Relaxed surfaces of Tb5SiTe4 (I4/m)

Miller indices refer to the conventional cell with roughly a = 9.7 Å, c = 6.1 Å. A slab's termination, or an adsorbate's site, needn't be the most stable one. Unless it was free, the lattice is the bulk crystal's, which may come from another functional.

A (001) slab (4 Si, 20 Tb and 16 Te atoms), relaxed in r2SCAN+rVV10:
40
Lattice="9.6476 0 0 0 9.6476 0 0 0 24.4951" pbc="T T F"
Te 6.722 0.92 7.44
Te 0.92 2.925 7.44
Te 8.727 6.722 7.44
Te 2.925 8.727 7.44
Si 4.824 4.824 7.792
Tb 3.908 2.152 7.898
Tb 7.496 3.908 7.898
Tb 2.152 5.739 7.898
Tb 5.739 7.496 7.898
Tb 0 0 8.036
Tb 7.007 0.919 10.622
Tb 0.919 2.641 10.622
Tb 8.729 7.007 10.622
Tb 2.641 8.729 10.622
Si 0 0 10.79
Te 3.942 1.876 10.827
Te 7.772 3.942 10.827
Tb 4.824 4.824 10.833
Te 1.876 5.706 10.827
Te 5.706 7.772 10.827
Tb 0 0 13.662
Te 6.7 0.882 13.668
Te 0.882 2.948 13.668
Si 4.824 4.824 13.705
Te 8.766 6.7 13.668
Te 2.948 8.766 13.668
Tb 3.905 2.183 13.873
Tb 7.465 3.905 13.873
Tb 2.183 5.742 13.873
Tb 5.742 7.465 13.873
Tb 4.824 4.824 16.459
Tb 6.976 0.915 16.597
Tb 0.915 2.672 16.597
Tb 8.732 6.976 16.597
Tb 2.672 8.732 16.597
Si 0 0 16.703
Te 3.904 1.899 17.055
Te 7.749 3.904 17.055
Te 1.899 5.744 17.055
Te 5.744 7.749 17.055

A (001) slab with Tb4Te6 beyond the crystal's formula (6 Si, 34 Tb and 30 Te atoms), relaxed in r2SCAN+rVV10:
70
Lattice="9.6476 0 0 0 19.2952 0 0 0 27.5335" pbc="T T F"
Te 8.282 16.402 7.526
Te 2.857 18.39 7.531
Te 7.072 1.316 7.605
Tb 5.788 18.022 7.835
Tb 9.608 19.017 8.032
Te 1.903 5.74 10.543
Te 5.738 7.748 10.522
Te 3.902 11.524 10.528
Te 3.897 1.961 10.588
Te 7.781 3.993 10.638
Te 7.719 13.506 10.561
Te 1.918 15.336 10.564
Tb 8.718 16.547 10.608
Tb 2.681 18.376 10.641
Tb 6.985 1.032 10.726
Te 5.71 17.408 10.742
Si 9.646 0.003 10.806
Si 0.002 9.651 10.763
Tb 0.911 12.323 10.831
Tb 0.925 2.715 10.941
Tb 8.734 6.993 10.88
Tb 2.667 8.728 10.853
Tb 6.97 10.543 10.86
Tb 4.805 14.406 11.036
Tb 4.837 4.849 11.054
Tb 3.934 2.184 13.708
Te 0.875 12.59 13.741
Tb 2.168 15.377 13.736
Te 8.753 16.349 13.655
Te 2.936 18.406 13.734
Tb 0 0 13.767
Te 6.712 0.89 13.8
Tb 7.479 3.918 13.798
Si 4.829 4.843 13.777
Tb 2.17 5.761 13.771
Te 8.772 6.705 13.792
Tb 5.757 7.494 13.767
Te 2.954 8.771 13.763
Tb 0 9.648 13.767
Te 6.694 10.525 13.771
Tb 3.891 11.801 13.767
Tb 7.477 13.534 13.762
Si 4.818 14.453 13.756
Tb 5.714 17.112 13.825
Te 0.894 2.946 13.878
Tb 4.843 4.889 16.498
Tb 4.811 14.447 16.479
Tb 8.723 16.58 16.593
Tb 8.737 6.972 16.703
Tb 2.677 8.752 16.673
Tb 6.981 10.567 16.681
Tb 0.914 12.302 16.653
Si 0.002 19.292 16.728
Te 3.937 1.887 16.792
Si 9.646 9.644 16.77
Tb 2.663 18.263 16.807
Tb 6.966 0.919 16.893
Tb 0.93 2.748 16.925
Te 1.866 15.302 16.896
Te 5.75 17.334 16.946
Te 7.729 3.959 16.969
Te 1.928 5.79 16.972
Te 5.745 7.771 17.005
Te 3.91 11.547 17.011
Te 7.745 13.556 16.99
Tb 0.04 0.279 19.502
Tb 3.859 1.273 19.698
Te 2.576 17.979 19.929
Te 6.791 0.906 20.003
Te 1.365 2.893 20.008

A (001) slab with Te2 beyond the crystal's formula (8 Si, 40 Tb and 34 Te atoms), relaxed in r2SCAN+rVV10:
82
Lattice="9.6476 0 0 0 19.2952 0 0 0 30.5718" pbc="T T F"
Te 0.375 8.802 8.637
Te 3.839 11.589 10.413
Te 7.732 13.607 10.434
Te 1.905 15.456 10.445
Te 3.912 1.915 10.508
Te 7.766 3.926 10.499
Te 5.72 7.784 10.523
Te 5.739 17.424 10.479
Te 1.93 5.684 10.605
Tb 8.75 7.017 10.792
Tb 2.611 8.749 10.759
Si 9.646 0.012 10.857
Tb 6.84 10.674 10.945
Tb 0.914 12.476 10.938
Tb 8.719 16.637 10.937
Tb 6.981 0.93 10.953
Tb 0.918 2.675 10.971
Si 9.558 9.817 10.978
Tb 2.678 18.406 10.951
Tb 4.843 4.829 11.1
Tb 4.817 14.486 11.057
Tb 3.916 11.841 13.61
Tb 7.451 13.549 13.628
Tb 2.174 15.377 13.639
Tb 3.917 2.172 13.688
Tb 7.483 3.89 13.688
Tb 2.192 5.737 13.731
Tb 5.745 7.462 13.713
Tb 5.745 17.111 13.654
Si 4.837 4.818 13.844
Te 8.763 6.682 13.788
Te 2.957 8.76 13.763
Si 4.817 14.483 13.812
Tb 0 0.002 13.897
Te 6.704 0.875 13.886
Te 0.899 2.942 13.905
Tb 0.008 9.599 13.87
Te 6.702 10.519 13.86
Te 0.874 12.576 13.855
Te 8.764 16.344 13.867
Te 2.946 18.404 13.88
Te 3.95 1.895 16.717
Te 7.769 3.952 16.712
Tb 4.816 4.872 16.701
Si 9.634 9.654 16.727
Te 3.925 11.529 16.667
Te 7.768 13.597 16.686
Tb 4.824 14.469 16.675
Te 1.878 15.363 16.692
Te 5.707 17.423 16.705
Te 1.867 5.711 16.808
Te 5.709 7.789 16.783
Tb 2.631 8.734 16.841
Si 0.006 19.284 16.759
Tb 7.02 0.923 16.944
Tb 8.726 7.009 16.858
Tb 6.989 10.581 16.883
Tb 0.906 12.299 16.884
Tb 8.727 16.655 16.918
Tb 2.65 18.389 16.933
Tb 0.908 2.631 16.962
Tb 9.629 9.642 19.472
Tb 0.007 19.281 19.515
Tb 3.909 1.995 19.634
Tb 7.631 3.797 19.627
Si 4.914 4.654 19.594
Tb 3.906 11.797 19.601
Tb 7.49 13.541 19.618
Tb 2.146 15.36 19.621
Tb 5.752 17.13 19.634
Si 4.826 14.459 19.715
Tb 2.212 5.723 19.813
Tb 5.721 7.454 19.78
Te 8.751 6.687 20.049
Te 2.894 8.788 19.967
Te 6.739 0.865 20.138
Te 6.705 10.545 20.073
Te 0.911 12.557 20.064
Te 8.732 16.343 20.093
Te 2.919 18.31 20.127
Te 0.985 2.882 20.158
Te 4.448 5.67 21.935

A (001) slab with Tb12Te16 beyond the crystal's formula (4 Si, 32 Tb and 32 Te atoms), relaxed in r2SCAN+rVV10:
68
Lattice="13.6438 0 0 0 13.6438 0 0 0 24.4951" pbc="T T F"
Te 2.808 1.309 7.48
Te 12.254 2.688 7.539
Te 8.129 4.024 7.527
Te 5.515 9.62 7.527
Te 1.39 10.956 7.539
Te 10.836 12.335 7.48
Te 4.133 5.437 7.615
Te 9.511 8.206 7.615
Tb 0 0 7.95
Tb 9.617 1.431 7.882
Tb 5.391 2.806 7.893
Tb 6.822 6.822 7.941
Tb 8.253 10.838 7.893
Tb 4.027 12.212 7.882
Tb 2.532 1.29 10.621
Tb 12.42 2.596 10.563
Te 1.419 4.15 10.634
Te 10.97 5.403 10.648
Te 2.674 8.241 10.648
Te 12.225 9.494 10.634
Tb 1.224 11.047 10.563
Tb 11.112 12.353 10.621
Si 0 0 10.749
Tb 8.125 4.275 10.712
Tb 4.211 5.594 10.672
Si 6.822 6.822 10.716
Tb 9.432 8.049 10.672
Tb 5.519 9.368 10.712
Te 9.542 1.425 10.827
Te 5.398 2.725 10.842
Te 8.246 10.918 10.842
Te 4.102 12.219 10.827
Tb 6.822 0 10.908
Tb 0 6.822 11.024
Tb 6.822 6.822 13.471
Tb 0 0 13.587
Si 6.822 0 13.746
Te 2.72 1.425 13.668
Te 12.22 2.725 13.653
Te 1.424 10.918 13.653
Te 10.924 12.219 13.668
Tb 1.303 4.275 13.783
Te 4.148 5.403 13.847
Tb 11.033 5.594 13.823
Si 0 6.822 13.779
Tb 2.611 8.049 13.823
Te 9.496 8.241 13.847
Tb 12.341 9.368 13.783
Tb 9.354 1.29 13.874
Tb 5.598 2.596 13.932
Te 8.241 4.15 13.861
Te 5.403 9.494 13.861
Tb 8.046 11.047 13.932
Tb 4.29 12.353 13.874
Tb 6.822 0 16.545
Tb 2.795 1.431 16.613
Tb 12.213 2.806 16.602
Tb 0 6.822 16.554
Tb 1.431 10.838 16.602
Tb 10.849 12.212 16.613
Te 10.955 5.437 16.88
Te 2.689 8.206 16.88
Te 9.63 1.309 17.015
Te 5.432 2.688 16.956
Te 1.307 4.024 16.968
Te 12.337 9.62 16.968
Te 8.212 10.956 16.956
Te 4.014 12.335 17.015

A (001) slab with SiTb3Te4 beyond the crystal's formula (8 Si, 38 Tb and 32 Te atoms), relaxed in r2SCAN+rVV10:
78
Lattice="9.6476 0 0 0 19.2952 0 0 0 24.4951" pbc="T T F"
Te 6.751 1.022 7.491
Te 0.923 2.935 7.486
Te 8.733 6.743 7.513
Te 2.932 8.704 7.474
Te 6.755 10.55 7.485
Te 0.918 12.549 7.47
Te 8.819 16.34 7.489
Te 2.905 18.417 7.508
Si 4.817 4.844 7.795
Tb 7.455 13.6 7.831
Si 4.793 14.343 7.823
Tb 2.208 15.416 7.813
Tb 3.933 2.14 7.856
Tb 7.498 3.951 7.891
Tb 2.135 5.745 7.92
Tb 5.748 7.508 7.926
Tb 3.903 11.75 7.876
Tb 9.638 19.276 7.981
Tb 0.023 9.625 8.07
Tb 6.948 0.887 10.613
Tb 0.922 12.29 10.637
Tb 8.681 16.627 10.58
Te 5.719 17.407 10.62
Tb 2.705 18.376 10.608
Tb 0.906 2.666 10.656
Tb 8.74 6.98 10.738
Tb 2.647 8.708 10.656
Tb 7.004 10.546 10.665
Tb 4.821 14.495 10.747
Te 3.922 1.905 10.793
Te 7.759 3.926 10.831
Tb 4.83 4.836 10.812
Te 1.884 5.702 10.848
Si 0.003 9.642 10.835
Te 3.938 11.506 10.818
Te 7.764 13.564 10.772
Te 1.868 15.369 10.766
Si 9.645 19.289 10.754
Te 5.718 7.764 10.862
Te 8.753 16.355 13.633
Te 2.94 18.417 13.647
Te 6.713 0.898 13.664
Te 0.901 2.919 13.702
Si 4.826 4.83 13.741
Te 2.956 8.751 13.73
Tb 0.003 9.625 13.749
Te 6.708 10.555 13.723
Te 0.886 12.613 13.677
Si 4.821 14.477 13.66
Tb 9.641 19.283 13.683
Tb 3.917 2.158 13.839
Tb 7.468 13.573 13.831
Tb 2.177 15.411 13.839
Tb 5.731 17.139 13.757
Tb 7.523 3.936 13.882
Tb 2.119 5.743 13.887
Te 8.752 6.712 13.875
Tb 5.79 7.492 13.915
Tb 3.902 11.829 13.858
Tb 4.801 14.494 16.425
Tb 4.833 4.843 16.515
Tb 6.974 0.873 16.604
Tb 0.891 2.684 16.639
Tb 0.921 12.369 16.619
Tb 8.724 16.611 16.569
Tb 2.688 18.374 16.575
Tb 2.616 8.703 16.682
Si 0.03 9.776 16.672
Tb 7.016 10.519 16.664
Si 0.007 19.275 16.7
Te 3.901 1.889 17.009
Te 7.721 3.802 17.004
Te 1.919 5.702 16.987
Te 5.652 7.779 17.006
Te 3.906 11.57 17.025
Te 7.716 13.569 17.01
Te 1.892 15.415 17.021
Te 5.739 17.376 16.982

A (001) slab with Tb4Te6 beyond the crystal's formula (3 Si, 19 Tb and 18 Te atoms), relaxed in r2SCAN+rVV10:
40
Lattice="9.6476 0 0 0 9.6476 0 0 0 27.5335" pbc="T T F"
Te 0.931 2.857 7.536
Te 8.35 7.06 7.607
Te 2.907 8.3 7.552
Tb 1.302 5.793 7.821
Tb 0.279 9.61 8.022
Te 3.957 1.923 10.572
Tb 0.919 2.681 10.637
Te 7.713 3.893 10.586
Tb 2.723 8.73 10.629
Te 1.881 5.713 10.74
Tb 8.642 6.98 10.723
Te 5.706 7.759 10.673
Si 9.641 0.002 10.8
Tb 6.932 0.92 10.92
Tb 4.861 4.823 11.044
Tb 3.905 2.157 13.733
Te 0.894 2.933 13.731
Tb 7.493 3.924 13.71
Te 2.932 8.752 13.677
Tb 0 0 13.767
Si 4.824 4.824 13.767
Tb 2.155 5.724 13.824
Te 8.754 6.714 13.803
Tb 5.743 7.49 13.8
Te 6.716 0.896 13.857
Tb 4.787 4.825 16.49
Tb 2.715 8.728 16.614
Si 0.007 9.645 16.733
Tb 1.005 2.667 16.811
Te 7.766 3.935 16.794
Tb 6.925 0.918 16.904
Te 3.942 1.889 16.86
Te 1.935 5.755 16.948
Tb 8.728 6.966 16.897
Te 5.691 7.724 16.962
Tb 9.369 0.038 19.511
Tb 8.346 3.855 19.712
Te 1.297 2.587 19.927
Te 6.741 1.348 19.982
Te 8.716 6.79 19.998
